Relaxed point defects in AgGaTeS (Cc)

Each is one defect in a periodic cell, named by the atoms that it adds and removes. Nearby atoms may have rearranged, and its site needn't be the most stable one. Unless it was free, the lattice is the bulk crystal's, which may come from another functional.

Ti in place of one Ga atom (Ag12Ga11S12Te12Ti, charge +1), loosely relaxed in r2SCAN+rVV10:
48
Lattice="4.0274 8.545 -5.5661 -4.0274 8.545 5.5661 8.7504 -4.2725 5.5772" pbc="T T T"
Te 4.37 7.467 -4.124
Ga 6.594 7.586 -2.748
Ti 2.421 11.914 -2.721
S 2.196 5.147 -1.378
Te 6.632 5.383 -1.379
Te 2.413 9.631 -1.407
S 6.448 9.411 -1.332
S 2.07 13.721 -1.326
Ga 0.336 5.296 -0.059
Ag -0.011 1.331 0.027
Ga 8.812 5.187 0.013
Ag 4.26 5.563 0.029
Ga 4.607 9.465 0.051
Ga 0.22 13.804 0.104
Te 4.587 3.137 1.394
S 8.631 3.393 1.446
S 0.181 3.455 1.391
Te 0.378 7.448 1.385
S 4.408 7.644 1.438
Te 4.603 11.69 1.396
S 0.132 11.921 1.422
Te 8.947 7.39 1.455
Ag 6.476 -1.321 2.783
Ag 2.212 2.936 2.817
Ag 10.698 2.933 2.788
Ga 6.767 3.328 2.813
Ag -1.997 7.242 2.786
Ag 6.497 7.278 2.814
Ga 2.56 7.606 2.825
Ag 2.215 11.507 2.799
Ga -1.729 11.843 2.79
Ga 6.808 11.891 2.803
Te 6.861 1.107 4.168
S 6.647 5.167 4.2
Te 2.608 5.383 4.168
S 2.378 9.435 4.221
Te -1.671 9.651 4.184
Te 6.848 9.687 4.188
S 6.649 13.71 4.231
Ag 0.208 5.549 5.546
Ag 4.495 1.284 5.603
Ga 4.799 5.22 5.589
Ag 8.748 5.564 5.573
Ga 0.527 9.472 5.594
Ag 4.468 9.855 5.588
S 4.639 3.389 7.001
Te 4.839 7.428 6.954
S 0.362 7.63 6.976

Ti in place of one Ga atom (Ag12Ga11S12Te12Ti, charge -1, atomic moments summing to 1.6 μB), loosely relaxed in r2SCAN+rVV10:
48
Lattice="4.0274 8.545 -5.5661 -4.0274 8.545 5.5661 8.7504 -4.2725 5.5772" pbc="T T T"
Te 4.353 7.51 -4.146
Ga 6.55 7.623 -2.755
Ti 2.426 11.956 -2.741
Te 6.607 5.368 -1.467
S 2.222 5.183 -1.437
Te 2.408 9.582 -1.4
S 6.405 9.408 -1.31
S 2.154 13.798 -1.229
Ga 0.387 5.247 -0.062
Ga 8.758 5.275 0.003
Ag 4.279 5.572 0
Ga 4.515 9.403 0.05
Ag 0.041 9.835 -0.012
Ga 0.306 13.844 0.088
S 0.266 3.46 1.342
Te 4.6 3.16 1.399
S 8.611 3.406 1.386
Te 0.36 7.423 1.382
Te 8.835 7.406 1.411
Te 4.631 11.644 1.394
S 0.126 11.936 1.406
S 4.398 7.598 1.491
Ag 6.489 -1.304 2.828
Ag 2.225 2.923 2.821
Ag 10.67 2.978 2.769
Ga 6.8 3.324 2.802
Ag -2.015 7.221 2.809
Ag 6.499 7.239 2.829
Ga 2.526 7.566 2.83
Ag 2.216 11.452 2.752
Ga -1.705 11.857 2.788
Ga 6.806 11.862 2.817
Te 6.88 1.133 4.185
S 6.651 5.14 4.23
Te 2.593 5.363 4.207
S 2.372 9.41 4.226
Te -1.668 9.657 4.166
Te 6.881 9.669 4.209
S 6.622 13.69 4.219
Ag 8.702 -2.894 5.571
Ag 4.479 1.256 5.61
Ga 4.799 5.198 5.598
Ga 0.513 9.494 5.594
Ag 4.481 9.841 5.573
Ag 0.232 5.57 5.662
S 4.642 3.375 7.003
Te 4.844 7.412 6.964
S 0.372 7.691 7.026

Ti in place of one Ga atom (Ag12Ga11S12Te12Ti, atomic moments summing to 0.8 μB), loosely relaxed in r2SCAN+rVV10:
48
Lattice="4.0274 8.545 -5.5661 -4.0274 8.545 5.5661 8.7504 -4.2725 5.5772" pbc="T T T"
Te 4.356 7.481 -4.115
Ga 6.577 7.607 -2.744
Ti 2.459 11.976 -2.725
S 2.204 5.159 -1.402
Te 6.624 5.372 -1.421
Te 2.427 9.639 -1.405
S 6.438 9.417 -1.322
S 2.086 13.765 -1.248
Ga 0.349 5.282 -0.065
Ga 8.783 5.227 0.033
Ag 4.271 5.566 0.009
Ga 4.568 9.438 0.045
Ag 0.03 9.837 -0.027
Ga 0.228 13.824 0.104
S 0.227 3.45 1.33
Te 4.592 3.144 1.392
S 8.621 3.386 1.425
Te 0.373 7.442 1.38
Te 8.919 7.401 1.421
Te 4.623 11.664 1.4
S 0.12 11.922 1.411
S 4.414 7.622 1.46
Ag 6.478 -1.316 2.801
Ag 2.21 2.935 2.816
Ag 10.678 2.965 2.804
Ga 6.781 3.329 2.808
Ag -1.999 7.22 2.796
Ag 6.518 7.264 2.814
Ga 2.554 7.586 2.821
Ag 2.214 11.489 2.768
Ga -1.721 11.846 2.789
Ga 6.806 11.882 2.816
Te 6.866 1.121 4.169
S 6.646 5.155 4.214
Te 2.6 5.376 4.19
S 2.37 9.424 4.214
Te -1.666 9.647 4.174
Te 6.848 9.682 4.195
S 6.627 13.702 4.229
Ag 8.723 -2.95 5.582
Ag 4.499 1.267 5.615
Ga 4.797 5.207 5.597
Ag 0.212 5.539 5.6
Ga 0.522 9.476 5.594
Ag 4.459 9.846 5.577
S 4.638 3.383 7.008
Te 4.837 7.42 6.958
S 0.364 7.649 6.996
